Relaxed structures from a DFT study of these cases:
- (cyclopentadienyl)tris(dimethylamido)hafnium adsorbed on a full inhibitor layer of butanal (bound by butanal → C4H7O* + ½ H2; 4.0 per nm²) on bare W(110)
- the reaction HfCp(NMe2)3 → C11H22HfN3* + H* (by C-H scission; HfCp(NMe2)3 = (cyclopentadienyl)tris(dimethylamido)hafnium) at a full inhibitor layer of butanal (bound by butanal → C4H7O* + ½ H2; 4.0 per nm²) on bare W(110)
- the reaction HfCp(NMe2)3 → Hf(C5H5)(NMe2)2* + NMe2* (HfCp(NMe2)3 = (cyclopentadienyl)tris(dimethylamido)hafnium) at a full inhibitor layer of butanal (bound by butanal → C4H7O* + ½ H2; 4.0 per nm²) on bare W(110)
- the reaction [C4H7O]* + HfCp(NMe2)3 → NMe2* + [C4H7O]Hf(C5H5)(NMe2)2* (HfCp(NMe2)3 = (cyclopentadienyl)tris(dimethylamido)hafnium) at a full inhibitor layer of butanal (bound by butanal → C4H7O* + ½ H2; 4.0 per nm²) on bare W(110)
- (cyclopentadienyl)tris(dimethylamido)hafnium adsorbed on a full inhibitor layer of butanal (bound by butanal → C4H7O* + ½ H2; 4.0 per nm²), less one molecule per cell, on bare W(110)
- the reaction HfCp(NMe2)3 → C11H22HfN3* + H* (by C-H scission; HfCp(NMe2)3 = (cyclopentadienyl)tris(dimethylamido)hafnium) at a full inhibitor layer of butanal (bound by butanal → C4H7O* + ½ H2; 4.0 per nm²), less one molecule per cell, on bare W(110)

They can include metastable forms and reference structures, such as a clean host or a free molecule. Learned potentials proposed many of the starting structures, and made any amorphous part.

A slab (C35H65HfN3O6W84), relaxed in r2SCAN+rVV10 with the first 42 atoms held:
194
Lattice="12.9382 0 0 -5.9863 11.47 0 0 0 30" pbc="T T F"
W 3.862 0.273 6
W 11.586 0.819 6
W 6.373 1.365 6
W 1.159 1.912 6
W 8.883 2.458 6
W 3.669 3.004 6
W -1.545 3.55 6
W 6.179 4.096 6
W 0.965 4.643 6
W 8.69 5.189 6
W 3.476 5.735 6
W -1.738 6.281 6
W 5.986 6.827 6
W 0.772 7.374 6
W 8.497 7.92 6
W 3.283 8.466 6
W -1.931 9.012 6
W 5.793 9.558 6
W 0.579 10.104 6
W -4.635 10.651 6
W 3.09 11.197 6
W 0 0 8.235
W 7.724 0.546 8.235
W 2.51 1.092 8.235
W 10.235 1.639 8.235
W 5.021 2.185 8.235
W -0.193 2.731 8.235
W 7.531 3.277 8.235
W 2.317 3.823 8.235
W 10.042 4.37 8.235
W 4.828 4.916 8.235
W -0.386 5.462 8.235
W 7.338 6.008 8.235
W 2.124 6.554 8.235
W -3.09 7.101 8.235
W 4.635 7.647 8.235
W -0.579 8.193 8.235
W 7.145 8.739 8.235
W 1.931 9.285 8.235
W -3.283 9.832 8.235
W 4.441 10.378 8.235
W -0.772 10.924 8.235
W 6.371 1.357 10.41
W 8.689 5.18 10.408
W -1.931 9.004 10.411
W 3.863 0.263 10.49
W 11.584 0.826 10.47
W 1.167 1.897 10.485
W 8.874 2.465 10.474
W 3.655 3 10.51
W -1.547 3.557 10.451
W 6.179 4.084 10.488
W 0.962 4.649 10.468
W 3.484 5.721 10.486
W -1.746 6.29 10.475
W 5.971 6.824 10.508
W 0.77 7.382 10.452
W 8.499 7.911 10.489
W 3.281 8.473 10.468
W 5.802 9.544 10.486
W 0.571 10.113 10.475
W -4.648 10.648 10.51
W 3.087 11.205 10.451
W 10.234 1.633 12.556
W 4.994 2.148 12.646
W 7.534 3.256 12.566
W 2.269 3.821 12.643
W -0.387 5.463 12.556
W 7.318 5.972 12.627
W -3.083 7.085 12.569
W 4.592 7.646 12.649
W 1.935 9.282 12.557
W -3.3 9.797 12.64
W -0.766 10.908 12.569
W 6.911 11.468 12.647
W 2.11 6.594 12.75
W 7.699 0.539 12.771
W 2.499 1.069 12.835
W -0.204 2.768 12.754
W 10.015 4.365 12.764
W 4.815 4.891 12.827
W -0.604 8.188 12.774
W 7.131 8.717 12.831
W 4.43 10.415 12.753
O 1.182 0.421 14.384
C -1.177 4.258 14.438
O 3.48 4.264 14.371
O 5.819 8.048 14.382
C 9.464 0.424 14.455
C 1.166 8.08 14.454
C 4.005 1.888 14.645
C 4.436 3.287 14.616
H -0.636 5.235 14.649
C 6.352 5.669 14.629
C 6.777 7.068 14.616
C -4.288 9.509 14.632
C -3.857 10.906 14.633
O 8.103 0.563 14.699
H 9.997 1.405 14.661
O 10.403 4.407 14.695
O -0.194 8.233 14.705
H 1.712 9.052 14.667
H 2.908 1.904 14.85
H 7.545 9.535 14.807
C -0.448 3.08 14.94
H 5.261 5.678 14.855
C 1.883 6.891 14.944
C 4.218 10.722 14.947
H 7.135 3.751 15.304
H -3.506 7.601 15.345
H -1.161 2.362 15.353
H 5.122 3.58 15.405
H 1.17 6.175 15.361
H 7.474 7.353 15.392
H 3.529 9.988 15.372
H -3.17 11.191 15.425
H 4.771 0.012 15.464
H 12.034 0.26 15.45
H 1.392 4.042 15.523
H 8.207 5.099 15.538
H 3.732 7.848 15.499
H 5.83 1.374 15.632
C 7.154 4.81 15.609
C 4.776 1.087 15.695
C -3.57 8.65 15.673
H -2.527 8.978 15.736
C 0.669 3.332 15.935
C 3.044 7.097 15.899
H 5.982 10.05 15.935
C 5.391 10.968 15.878
H 3.608 6.161 15.955
H 1.213 2.394 16.09
H 7.646 8.467 17.003
C -4.235 8.743 17.047
C 4.243 1.35 17.104
H -0.399 4.792 17.135
C 6.679 4.953 17.054
H -0.379 8.337 17.139
H 0.551 10.432 17.082
H 3.225 0.968 17.225
H 5.632 4.658 17.168
H 2.271 10.818 17.161
H 10.343 0.81 17.272
H 4.206 2.425 17.302
C 0.144 3.852 17.273
C 2.604 7.5 17.303
H 2.081 8.459 17.296
C 4.983 11.383 17.289
H 7.077 0.625 17.359
H 6.761 5.991 17.386
H -4.191 9.767 17.426
C 1.292 11.042 17.602
H -0.548 3.139 17.727
H 7.28 4.336 17.726
H 1.926 6.757 17.732
H -3.738 8.099 17.773
H 4.415 10.591 17.784
H 11.849 0.128 17.903
H 4.877 0.894 17.866
H 0.96 4.032 17.979
H 3.461 7.597 17.974
C -0.822 8.343 18.125
H -1.807 10.336 18.226
C -1.584 9.391 18.695
H -0.243 6.356 18.931
N 1.266 10.82 19.034
C -0.765 7.291 19.064
H 9.108 0.328 19.401
H 7.691 1.381 19.429
C 8.051 0.374 19.695
C -2.007 8.982 19.982
H 2.565 6.017 20.23
C -1.492 7.682 20.212
H 3.963 8.073 20.206
Hf 0.445 9.297 20.151
N 1.9 7.971 20.699
H -2.601 9.561 20.673
H 3.23 9.61 20.682
H 7.996 0.271 20.78
H 0.925 6.12 20.898
C 3.226 8.535 20.881
H 5.126 0.324 20.954
C 1.924 6.55 20.952
H -1.619 7.103 21.116
H 3.587 8.385 21.909
N 0.221 10.274 21.926
C 5.396 0.002 21.965
H 2.326 6.332 21.953
H 5.937 0.837 22.437
H -1.523 11.328 22.534
H 1.234 8.964 23.203
C 0.611 9.857 23.254
H 1.181 10.646 23.768
H -0.261 9.63 23.888

A slab (C35H65HfN3O6W84), relaxed in r2SCAN+rVV10 with the first 42 atoms held:
194
Lattice="12.9382 0 0 -5.9863 11.47 0 0 0 30" pbc="T T F"
W 3.862 0.273 6
W 11.586 0.819 6
W 6.373 1.365 6
W 1.159 1.912 6
W 8.883 2.458 6
W 3.669 3.004 6
W -1.545 3.55 6
W 6.179 4.096 6
W 0.965 4.643 6
W 8.69 5.189 6
W 3.476 5.735 6
W -1.738 6.281 6
W 5.986 6.827 6
W 0.772 7.374 6
W 8.497 7.92 6
W 3.283 8.466 6
W -1.931 9.012 6
W 5.793 9.558 6
W 0.579 10.104 6
W -4.635 10.651 6
W 3.09 11.197 6
W 0 0 8.235
W 7.724 0.546 8.235
W 2.51 1.092 8.235
W 10.235 1.639 8.235
W 5.021 2.185 8.235
W -0.193 2.731 8.235
W 7.531 3.277 8.235
W 2.317 3.823 8.235
W 10.042 4.37 8.235
W 4.828 4.916 8.235
W -0.386 5.462 8.235
W 7.338 6.008 8.235
W 2.124 6.554 8.235
W -3.09 7.101 8.235
W 4.635 7.647 8.235
W -0.579 8.193 8.235
W 7.145 8.739 8.235
W 1.931 9.285 8.235
W -3.283 9.832 8.235
W 4.441 10.378 8.235
W -0.772 10.924 8.235
W 6.371 1.358 10.411
W 8.689 5.18 10.408
W -1.932 9.004 10.411
W 3.864 0.263 10.49
W 11.583 0.826 10.47
W 1.168 1.897 10.485
W 8.874 2.465 10.474
W 3.654 3 10.509
W -1.547 3.557 10.451
W 6.179 4.084 10.487
W 0.962 4.649 10.468
W 3.484 5.722 10.486
W -1.746 6.29 10.474
W 5.971 6.824 10.508
W 0.77 7.382 10.452
W 8.499 7.911 10.489
W 3.28 8.473 10.469
W 5.803 9.544 10.487
W 0.572 10.113 10.475
W -4.649 10.648 10.509
W 3.087 11.204 10.451
W 10.232 1.632 12.557
W 4.994 2.148 12.646
W 7.532 3.256 12.566
W 2.268 3.821 12.643
W -0.389 5.462 12.557
W 7.317 5.972 12.627
W -3.085 7.083 12.569
W 1.934 9.282 12.558
W -3.3 9.797 12.64
W -0.767 10.907 12.569
W 6.91 11.467 12.648
W 2.11 6.594 12.749
W 4.592 7.646 12.65
W 7.7 0.539 12.773
W 2.498 1.07 12.835
W -0.203 2.768 12.754
W 10.017 4.365 12.764
W 4.815 4.891 12.827
W -0.603 8.189 12.774
W 7.131 8.717 12.83
W 4.429 10.414 12.753
O 1.183 0.42 14.383
C -1.18 4.257 14.438
O 3.479 4.267 14.371
O 5.823 8.046 14.383
C 9.462 0.424 14.457
C 1.162 8.08 14.45
C 4.006 1.89 14.644
C 4.437 3.29 14.614
H -0.639 5.234 14.649
C 6.353 5.668 14.633
C 6.78 7.066 14.618
C -4.286 9.509 14.633
C -3.855 10.907 14.633
O 8.101 0.562 14.703
H 9.995 1.405 14.662
O 10.4 4.406 14.696
O -0.197 8.232 14.707
H 1.707 9.054 14.662
H 2.907 1.908 14.845
H 7.548 9.533 14.811
C -0.45 3.079 14.94
H 5.262 5.675 14.861
C 1.884 6.894 14.941
C 4.214 10.721 14.949
H 7.142 3.745 15.287
H -3.501 7.6 15.34
H 12.032 0.259 15.45
H -1.162 2.36 15.352
H 5.122 3.582 15.403
H 1.173 6.177 15.361
H 7.478 7.352 15.393
H 3.525 9.99 15.377
H -3.168 11.192 15.423
H 4.766 0.018 15.48
H 1.385 4.048 15.526
H 8.213 5.093 15.528
H 3.735 7.851 15.486
C 7.161 4.801 15.601
C 4.768 1.094 15.704
H 5.823 1.383 15.652
C -3.562 8.649 15.669
H -2.519 8.977 15.725
C 0.663 3.338 15.939
C 3.039 7.115 15.899
H 5.981 10.048 15.933
C 5.39 10.967 15.877
H 3.597 6.177 15.985
H 1.208 2.403 16.103
H 7.666 8.464 17.014
C -4.215 8.742 17.048
C 4.217 1.367 17.104
H -0.436 4.789 17.119
C 6.697 4.928 17.052
H -0.42 8.468 17.131
H 0.535 10.519 17.145
H 3.202 0.973 17.219
H 5.652 4.63 17.173
H 2.055 8.513 17.241
H 2.256 10.898 17.199
H 10.345 0.806 17.277
H 4.163 2.443 17.289
C 0.127 3.864 17.271
C 2.585 7.559 17.285
C 4.984 11.379 17.29
H 6.781 5.963 17.394
H -4.168 9.767 17.426
H 7.069 0.698 17.488
H -0.552 3.143 17.733
H 7.305 4.306 17.712
H 1.908 6.826 17.733
C 1.289 11.103 17.675
H -3.712 8.099 17.771
H 4.414 10.585 17.781
H 11.851 0.119 17.904
H 4.848 0.929 17.879
H 0.937 4.071 17.976
H 3.433 7.686 17.964
C -0.848 8.428 18.122
H -1.818 10.42 18.348
H -0.271 6.398 18.811
C -1.594 9.449 18.76
C -0.784 7.327 19.003
N 1.297 10.814 19.096
H 9.161 0.283 19.453
H 7.757 1.349 19.578
C 8.113 0.326 19.782
C -1.998 8.974 20.031
H 2.566 5.961 20.085
C -1.489 7.66 20.183
H 3.963 8.002 20.21
Hf 0.465 9.26 20.163
H 0.911 6.025 20.722
N 1.891 7.882 20.659
C 1.909 6.449 20.825
H -2.573 9.521 20.763
H 3.229 9.514 20.756
H 8.09 0.17 20.861
C 3.215 8.43 20.896
H 5.24 0.308 21.065
H -1.602 7.036 21.058
H 2.289 6.169 21.819
H 3.557 8.223 21.922
N 0.274 10.179 21.973
C -0.493 11.404 22.062
H 6.061 0.727 22.572
H -1.433 11.268 22.621
H 1.216 8.767 23.194
C 0.634 9.685 23.282
H 1.236 10.423 23.836
H -0.253 9.47 23.9

A slab (C35H65HfN3O6W84), relaxed in r2SCAN+rVV10 with the first 42 atoms held:
194
Lattice="12.9382 0 0 -5.9863 11.47 0 0 0 30" pbc="T T F"
W 3.862 0.273 6
W 11.586 0.819 6
W 6.373 1.365 6
W 1.159 1.912 6
W 8.883 2.458 6
W 3.669 3.004 6
W -1.545 3.55 6
W 6.179 4.096 6
W 0.965 4.643 6
W 8.69 5.189 6
W 3.476 5.735 6
W -1.738 6.281 6
W 5.986 6.827 6
W 0.772 7.374 6
W 8.497 7.92 6
W 3.283 8.466 6
W -1.931 9.012 6
W 5.793 9.558 6
W 0.579 10.104 6
W -4.635 10.651 6
W 3.09 11.197 6
W 0 0 8.235
W 7.724 0.546 8.235
W 2.51 1.092 8.235
W 10.235 1.639 8.235
W 5.021 2.185 8.235
W -0.193 2.731 8.235
W 7.531 3.277 8.235
W 2.317 3.823 8.235
W 10.042 4.37 8.235
W 4.828 4.916 8.235
W -0.386 5.462 8.235
W 7.338 6.008 8.235
W 2.124 6.554 8.235
W -3.09 7.101 8.235
W 4.635 7.647 8.235
W -0.579 8.193 8.235
W 7.145 8.739 8.235
W 1.931 9.285 8.235
W -3.283 9.832 8.235
W 4.441 10.378 8.235
W -0.772 10.924 8.235
W 6.368 1.37 10.401
W 8.69 5.178 10.415
W -1.929 9 10.404
W 3.863 0.267 10.485
W 11.577 0.837 10.476
W 1.166 1.897 10.479
W 8.891 2.48 10.477
W 3.655 3.005 10.507
W -1.548 3.555 10.461
W 6.178 4.09 10.486
W 0.962 4.654 10.475
W 3.482 5.728 10.486
W -1.739 6.285 10.481
W 5.973 6.825 10.502
W 0.776 7.391 10.47
W 8.5 7.904 10.482
W 3.272 8.48 10.495
W 5.815 9.54 10.469
W 0.571 10.087 10.484
W -4.648 10.645 10.498
W 3.077 11.208 10.451
W -0.807 10.871 12.542
W 7.668 0.554 12.612
W 10.208 1.585 12.616
W 7.552 3.25 12.585
W 2.256 3.808 12.626
W -0.402 5.442 12.57
W -3.086 7.073 12.554
W 4.6 7.632 12.646
W -3.304 9.786 12.628
W 6.935 11.46 12.636
W 4.978 2.157 12.679
W 7.304 5.957 12.65
W 1.917 9.318 12.667
W 4.509 10.409 12.69
W 2.492 1.067 12.817
W -0.214 2.761 12.758
W 10 4.352 12.786
W 4.796 4.913 12.821
W 2.119 6.635 12.769
W -0.602 8.185 12.797
W 7.143 8.689 12.826
H 6.72 1.963 13.715
C 9.48 0.007 14.445
O 1.196 0.388 14.383
O 3.431 4.28 14.367
O 5.809 8.096 14.388
O 2.135 11.056 14.384
C -1.209 4.201 14.479
C 3.964 1.901 14.647
C 4.389 3.307 14.607
C 6.323 5.722 14.645
C 6.769 7.119 14.609
C 1.092 7.961 14.554
C -4.229 9.48 14.637
C -3.823 10.887 14.612
O 10.359 4.34 14.735
H -0.675 5.152 14.747
O -0.29 8.091 14.742
H 2.864 1.913 14.827
H 5.219 5.76 14.818
H 7.619 9.464 14.85
H 9.604 1.014 14.911
C -0.529 2.971 14.941
H 1.614 8.866 14.919
C 4.412 10.452 14.922
C 1.782 6.713 14.951
H 11.652 2.274 15.318
H 1.051 5.961 15.251
H -3.453 7.575 15.349
H 3.888 9.572 15.295
H 12.061 0.256 15.415
H 5.077 3.6 15.395
H 7.458 7.4 15.401
H -3.129 11.185 15.39
H 4.754 0.038 15.467
H 6.973 3.858 15.52
H -2.375 8.919 15.548
H 1.3 3.883 15.625
C -3.429 8.639 15.63
C 4.697 1.106 15.721
H 5.735 1.45 15.733
C 7.028 4.929 15.736
H 8.096 5.172 15.701
H 8.834 2.703 15.765
H 6.277 10.044 15.843
C 5.552 10.859 15.822
H 3.607 6.06 15.881
H 3.377 7.792 15.915
H 1.152 2.175 15.982
C 0.592 3.115 15.953
C 2.852 6.836 16.021
H 7.715 1.241 16.101
C 8.343 2.041 16.478
H 1.029 10.476 16.562
H 3.048 0.945 17.138
C 4.079 1.31 17.101
C 6.457 5.225 17.123
C -3.899 8.815 17.075
H 5.409 4.917 17.194
H 7.996 8.507 17.203
H 10.469 0.543 17.332
H 9.742 3.853 17.263
H 6.493 6.296 17.339
C 5.14 11.144 17.263
H 4.053 2.375 17.352
C 0.086 3.43 17.36
H -0.484 4.364 17.376
C 2.269 6.689 17.428
H -3.834 9.865 17.377
H 2.455 11.023 17.441
C 1.548 10.402 17.524
H 1.922 5.664 17.586
H 1.401 7.34 17.567
H -0.569 2.627 17.712
H 1.906 9.374 17.652
H 4.615 10.288 17.693
N 8.494 2.216 17.762
H -3.287 8.226 17.764
H 4.658 0.79 17.862
H 7.019 4.706 17.903
H -1.043 9.95 17.865
H 6.018 11.346 17.885
C 9.419 3.29 18.143
H 0.91 3.525 18.075
H 3.006 6.92 18.205
H 10.302 2.86 18.62
N 0.707 10.829 18.641
C -0.451 9.981 18.79
H 8.942 3.969 18.851
H -0.151 8.949 19.013
H 5.766 3.481 19.31
Hf 7.68 0.922 19.378
H -1.089 10.337 19.599
H 2.957 9.537 19.738
H 4.521 1.195 19.92
H 4.679 9.899 19.95
N 9.376 0.09 20.118
C 6.084 2.763 20.051
H 11.36 0.775 20.332
C 3.667 10.148 20.295
C 5.427 1.56 20.376
C 10.37 0.896 20.795
H 10.12 1.961 20.75
C 7.236 2.863 20.877
H 7.941 3.681 20.889
C 6.173 0.904 21.384
H 3.605 9.862 21.356
C 7.285 1.717 21.704
H -0.047 11.418 21.829
H 10.465 0.622 21.857
H 8.046 1.494 22.436

A slab (C35H65HfN3O6W84), relaxed in r2SCAN+rVV10 with the first 42 atoms held:
194
Lattice="12.9382 0 0 -5.9863 11.47 0 0 0 30" pbc="T T F"
W 3.862 0.273 6
W 11.586 0.819 6
W 6.373 1.365 6
W 1.159 1.912 6
W 8.883 2.458 6
W 3.669 3.004 6
W -1.545 3.55 6
W 6.179 4.096 6
W 0.965 4.643 6
W 8.69 5.189 6
W 3.476 5.735 6
W -1.738 6.281 6
W 5.986 6.827 6
W 0.772 7.374 6
W 8.497 7.92 6
W 3.283 8.466 6
W -1.931 9.012 6
W 5.793 9.558 6
W 0.579 10.104 6
W -4.635 10.651 6
W 3.09 11.197 6
W 0 0 8.235
W 7.724 0.546 8.235
W 2.51 1.092 8.235
W 10.235 1.639 8.235
W 5.021 2.185 8.235
W -0.193 2.731 8.235
W 7.531 3.277 8.235
W 2.317 3.823 8.235
W 10.042 4.37 8.235
W 4.828 4.916 8.235
W -0.386 5.462 8.235
W 7.338 6.008 8.235
W 2.124 6.554 8.235
W -3.09 7.101 8.235
W 4.635 7.647 8.235
W -0.579 8.193 8.235
W 7.145 8.739 8.235
W 1.931 9.285 8.235
W -3.283 9.832 8.235
W 4.441 10.378 8.235
W -0.772 10.924 8.235
W 6.374 1.355 10.419
W 8.691 5.183 10.41
W 0.769 7.377 10.448
W -1.933 9.003 10.406
W 3.865 0.267 10.494
W 11.583 0.827 10.474
W 1.167 1.896 10.486
W 8.878 2.47 10.474
W 3.656 2.998 10.505
W -1.548 3.557 10.453
W 6.18 4.087 10.487
W 0.962 4.646 10.469
W 3.483 5.72 10.481
W -1.746 6.288 10.475
W 5.972 6.826 10.504
W 8.494 7.91 10.486
W 3.28 8.474 10.468
W 5.801 9.549 10.49
W 0.571 10.103 10.474
W -4.649 10.648 10.509
W 3.087 11.203 10.454
W 10.223 1.637 12.567
W 7.553 3.273 12.561
W 2.275 3.808 12.636
W -0.393 5.446 12.557
W 7.297 5.973 12.647
W -3.091 7.083 12.558
W 4.584 7.649 12.637
W 1.929 9.265 12.563
W -3.315 9.795 12.638
W -0.775 10.867 12.552
W 12.91 0.002 12.654
W 4.976 2.165 12.683
W 2.111 6.581 12.742
W 7.71 0.502 12.754
W 2.5 1.063 12.832
W -0.212 2.765 12.763
W 10.006 4.361 12.773
W 4.799 4.909 12.825
W -0.605 8.176 12.771
W 7.134 8.719 12.826
W 4.439 10.417 12.758
H 6.64 2.022 13.654
O 1.204 0.403 14.406
O 3.451 4.282 14.391
O 5.787 8.117 14.365
C 9.454 0.379 14.458
C -1.16 4.252 14.463
C 1.134 8.048 14.454
C 4.417 3.314 14.621
C 6.304 5.745 14.637
C 6.753 7.143 14.595
C -3.814 10.899 14.634
O 8.098 0.415 14.73
H 9.94 1.388 14.667
C 4.015 1.904 14.683
O 10.415 4.413 14.724
H -0.614 5.215 14.69
O -0.226 8.202 14.713
H 1.688 9.007 14.693
C -4.245 9.499 14.666
H 5.207 5.78 14.833
H 2.921 1.892 14.883
C 1.84 6.838 14.926
H 7.615 9.496 14.925
C -0.46 3.048 14.954
C 4.281 10.734 14.971
H 1.109 6.117 15.299
H -3.437 7.567 15.262
H -1.186 2.332 15.35
H 5.122 3.619 15.389
H 7.432 7.431 15.395
H -2.343 8.903 15.443
H 3.624 9.956 15.37
H -3.113 11.197 15.409
H 4.811 0.043 15.5
H 12.236 0.035 15.515
H 7.022 3.886 15.495
H 1.382 3.986 15.568
C -3.39 8.621 15.583
C 4.791 1.116 15.738
H 5.841 1.426 15.695
C 7.04 4.961 15.715
H 8.098 5.242 15.673
H 3.574 7.871 15.68
C 0.679 3.234 15.937
H 1.236 2.293 15.998
H 9.234 3.163 15.959
H 3.576 6.142 15.963
C 2.934 7.027 15.957
C 5.353 11.107 15.995
H 6.078 9.095 16.337
H 8.22 1.657 16.419
H 10.968 0.465 16.626
C 8.79 2.529 16.729
C 5.738 9.953 16.913
H 1.913 10.903 16.862
C 4.238 1.35 17.143
C 6.472 5.238 17.105
C -3.74 8.721 17.068
H 3.206 0.997 17.229
H 5.441 4.882 17.194
C 0.202 3.617 17.338
H -0.338 4.569 17.321
H 6.463 6.312 17.312
H 8.193 8.348 17.279
H 4.234 2.419 17.379
H 10.039 4.511 17.381
C 2.355 7.225 17.359
H 1.628 8.043 17.364
H -3.701 9.761 17.406
H 4.882 9.614 17.504
H 6.532 10.248 17.603
H -0.476 2.852 17.733
H 1.828 6.324 17.686
H -3.029 8.145 17.667
H 9.251 0.052 17.81
H 4.839 0.837 17.896
H 7.069 4.748 17.875
C 2.371 10.874 17.859
N 8.937 2.813 17.985
H 1.041 3.719 18.034
H 3.134 7.447 18.097
H 2.742 9.863 18.053
H -0.174 10.258 18.087
C 9.705 4.022 18.298
H 10.579 3.761 18.897
H 9.085 4.714 18.874
N 1.451 11.318 18.903
C 0.335 10.413 19.047
H 0.675 9.428 19.393
Hf 8.319 1.47 19.641
H 6.402 4.036 19.655
H 4.07 10.315 19.811
H -0.389 10.801 19.764
H 5.699 10.999 19.796
H 5.145 1.707 19.999
N 10.153 0.892 20.298
C 6.689 3.262 20.349
C 4.729 11.025 20.308
H -0.939 1.897 20.503
C 6.015 2.039 20.544
C 11.027 1.808 21.007
H 10.596 2.811 21.063
C 7.795 3.299 21.238
H 8.499 4.113 21.339
H 4.889 10.674 21.338
C 6.708 1.31 21.541
H 6.454 0.324 21.901
H 11.219 1.468 22.036
C 7.803 2.095 21.979
H 8.525 1.815 22.731

A slab (C24H42O6W84), relaxed in r2SCAN+rVV10 with the first 42 atoms held:
156
Lattice="12.9382 0 0 -5.9863 11.47 0 0 0 25" pbc="T T F"
W 3.862 0.273 6
W 11.586 0.819 6
W 6.373 1.365 6
W 1.159 1.912 6
W 8.883 2.458 6
W 3.669 3.004 6
W -1.545 3.55 6
W 6.179 4.096 6
W 0.965 4.643 6
W 8.69 5.189 6
W 3.476 5.735 6
W -1.738 6.281 6
W 5.986 6.827 6
W 0.772 7.374 6
W 8.497 7.92 6
W 3.283 8.466 6
W -1.931 9.012 6
W 5.793 9.558 6
W 0.579 10.104 6
W -4.635 10.651 6
W 3.09 11.197 6
W 0 0 8.235
W 7.724 0.546 8.235
W 2.51 1.092 8.235
W 10.235 1.639 8.235
W 5.021 2.185 8.235
W -0.193 2.731 8.235
W 7.531 3.277 8.235
W 2.317 3.823 8.235
W 10.042 4.37 8.235
W 4.828 4.916 8.235
W -0.386 5.462 8.235
W 7.338 6.008 8.235
W 2.124 6.554 8.235
W -3.09 7.101 8.235
W 4.635 7.647 8.235
W -0.579 8.193 8.235
W 7.145 8.739 8.235
W 1.931 9.285 8.235
W -3.283 9.832 8.235
W 4.441 10.378 8.235
W -0.772 10.924 8.235
W 6.37 1.357 10.409
W -1.546 3.557 10.448
W 8.689 5.181 10.408
W 0.771 7.381 10.449
W -1.933 9.004 10.41
W 3.861 0.263 10.488
W 11.586 0.823 10.47
W 1.167 1.897 10.487
W 8.874 2.466 10.471
W 3.654 3.001 10.51
W 6.179 4.086 10.487
W 0.964 4.649 10.469
W 3.485 5.721 10.487
W -1.746 6.289 10.473
W 5.971 6.824 10.51
W 8.496 7.909 10.488
W 3.282 8.474 10.471
W 5.8 9.545 10.492
W 0.571 10.112 10.474
W -4.65 10.647 10.511
W 3.091 11.202 10.453
W 10.231 1.644 12.548
W 4.995 2.153 12.634
W 7.534 3.262 12.563
W -0.387 5.458 12.553
W 7.317 5.973 12.633
W -3.085 7.084 12.566
W 1.936 9.284 12.556
W -3.309 9.8 12.635
W -0.77 10.906 12.566
W 2.274 3.82 12.652
W 4.589 7.646 12.651
W 6.911 11.468 12.656
W 7.694 0.542 12.762
W 2.496 1.069 12.834
W -0.202 2.766 12.753
W 10.017 4.367 12.765
W 4.814 4.89 12.836
W 2.116 6.59 12.751
W -0.602 8.187 12.761
W 7.133 8.717 12.829
W 4.439 10.42 12.78
O 1.188 0.408 14.395
C 9.424 0.467 14.419
O 3.498 4.238 14.389
C -1.172 4.252 14.442
C 1.144 8.075 14.442
O 5.82 8.052 14.375
H 9.956 1.457 14.613
C 4.037 1.861 14.643
C 4.458 3.264 14.629
C 6.356 5.679 14.643
C 6.781 7.079 14.624
C -3.838 10.902 14.634
O 8.068 0.616 14.693
O 10.407 4.4 14.696
H -0.632 5.228 14.653
O -0.214 8.226 14.694
H 1.691 9.049 14.654
C -4.263 9.501 14.652
H 2.947 1.861 14.879
C -0.44 3.073 14.938
H 5.265 5.685 14.872
C 1.869 6.892 14.936
H 7.59 9.496 14.904
C 4.193 10.797 14.967
H -1.144 2.337 15.333
H 7.154 3.766 15.316
H 1.154 6.166 15.331
H -3.437 7.578 15.258
H -1.141 11.418 15.301
H 5.151 3.558 15.41
H 7.472 7.378 15.407
H 3.488 10.061 15.367
H -3.141 11.196 15.412
H 5.901 1.305 15.54
H 1.388 4.047 15.539
H 8.215 5.122 15.549
H -2.372 8.933 15.481
H 12.156 0.021 15.584
C 4.852 1.005 15.613
C 7.165 4.825 15.62
H 3.671 7.888 15.571
C -3.418 8.631 15.586
C 0.674 3.32 15.937
C 2.979 7.126 15.943
H 3.56 6.204 16.043
C 5.237 11.142 16.033
H 1.229 2.386 16.073
H 5.863 9.102 16.436
H 10.844 0.512 16.634
C 5.515 9.981 16.98
C 4.382 1.131 17.062
C 6.687 4.965 17.066
C -3.827 8.726 17.055
H 3.341 0.818 17.18
H 5.647 4.649 17.182
H -0.399 4.746 17.179
H 8.088 8.378 17.218
H 1.871 8.473 17.24
C 0.144 3.803 17.287
C 2.433 7.537 17.309
H 4.448 2.168 17.4
H 6.746 6.007 17.391
H -3.779 9.762 17.402
H 4.604 9.695 17.512
H 4.997 0.521 17.726
H -0.547 3.075 17.718
H 7.301 4.366 17.74
H 1.756 6.774 17.702
H -3.161 8.13 17.68
H 6.268 10.253 17.723
H 0.957 3.963 18
H 3.238 7.68 18.035
